Crystal record: Ag2ZnPbTe4 (I-42m)

Ag2ZnPbTe4 was modelled from Ag2HgSnTe4 (I-42m; itself a constructed crystal) by replacing Sn by Pb, then replacing Hg by Zn.

The DFT code relaxed the cell in r2SCAN, with the DFT code's soft PAW datasets, plane waves to 500 eV, Gaussian smearing of 0.1 eV. A copy was also relaxed with the hybrid HSE06 and PBEsol.

Computing times, on virtual CPUs of a shared AMD EPYC server
Method | k-points | One run
r2SCAN | 7×7×7 | 2.2 min on 1 CPU
PBEsol | 7×7×7 | 1.7 min on 1 CPU
r2SCAN (second run) | 7×7×7 | 1.7 min on 1 CPU
HSE06 | 6×6×6 | 1.8 min on 8 CPUs
One run is the wall time to compute the 8-atom cell from scratch, at fixed geometry with those k-points, plus any analysis of its bands, orbitals and charges, which differs between methods.

HSE06 tends to make a metal's bands too wide and its moments too large, so a GGA is often nearer to measurement. The density of states is a broadened average over interpolated bands, and can be 20% or more from the value at the Fermi level itself.

Property | Method and value
Formation energy (eV/atom) | r2SCAN gives −0.217, HSE06 gives −0.254, PBEsol gives −0.099
Volume per atom (Å³) | r2SCAN gives 33.02, HSE06 gives 33.16, PBEsol gives 31.95
Bulk modulus (GPa) | PBEsol gives 45
Density of states at E_F (states/eV per atom) | r2SCAN gives 0.30, HSE06 gives 0.08, PBEsol gives 0.35
Shear modulus (GPa) | PBEsol gives 12
Debye temperature from elasticity (K) | PBEsol gives 143

It has no band gap in r2SCAN, and the states at the Fermi level are mainly Te p. It has none in HSE06 either.

At 0 K, r2SCAN finds no imaginary vibration at the zone centre, though the machine-learned potential SevenNet-l3i5 finds a vibration that is very soft or unstable.

The crystal is tetragonal (I-42m). Its primitive cell in extended XYZ format, in Å:
8
Lattice="-3.1896 3.1896 6.4905 3.1896 -3.1896 6.4905 3.1896 3.1896 -6.4905" pbc="T T T"
Ag 3.19 0 3.245
Ag 0 3.19 3.245
Pb 0 0 6.49
Te 1.717 -1.717 4.835
Te 1.472 1.472 1.656
Te -1.717 1.717 4.835
Te 1.717 1.717 8.146
Zn 0 0 0